Relaxed crystal structures

CeSiO4 (I41/amd), relaxed in r2SCAN+rVV10:
{"group": "I4_1/amd", "origin": 2, "cell": {"a": 6.97, "c": 6.23}, "sites": [["Ce", "4a", 0, 0.75, 0.125], ["Si", "4b", 0, 0.25, 0.375], ["O", "16h", 0, 0.0706, 0.2068]]}

CeGeO4 (I41/a), relaxed in r2SCAN+rVV10:
{"group": "I4_1/a", "origin": 2, "cell": {"a": 5.063, "c": 11.193}, "sites": [["Ce", "4b", 0, 0.25, 0.625], ["Ge", "4a", 0, 0.25, 0.125], ["O", "16f", 0.159, -0.0047, 0.2057]]}

Ba2PbCeO6 (R-3), relaxed in r2SCAN+rVV10:
{"group": "R-3", "cell": {"a": 6.156, "c": 14.876}, "sites": [["Ce", "3a", 0, 0, 0], ["Pb", "3b", 0, 0, 0.5], ["Ba", "6c", 0, 0, 0.2511], ["O", "18f", 0.2251, 0.3381, 0.0838]]}

KCeIO6 (P312), relaxed in r2SCAN+rVV10:
{"group": "P312", "cell": {"a": 5.682, "c": 5.474}, "sites": [["K", "1a", 0, 0, 0], ["Ce", "1d", "1/3", "2/3", 0.5], ["I", "1f", "2/3", "1/3", 0.5], ["O", "6l", 0.4047, 0.355, 0.3055]]}

CeTiO4 (I41/amd), relaxed in r2SCAN+rVV10:
{"group": "I4_1/amd", "origin": 2, "cell": {"a": 7.119, "c": 6.603}, "sites": [["Ce", "4a", 0, 0.75, 0.125], ["Ti", "4b", 0, 0.25, 0.375], ["O", "16h", 0, 0.0622, 0.1907]]}
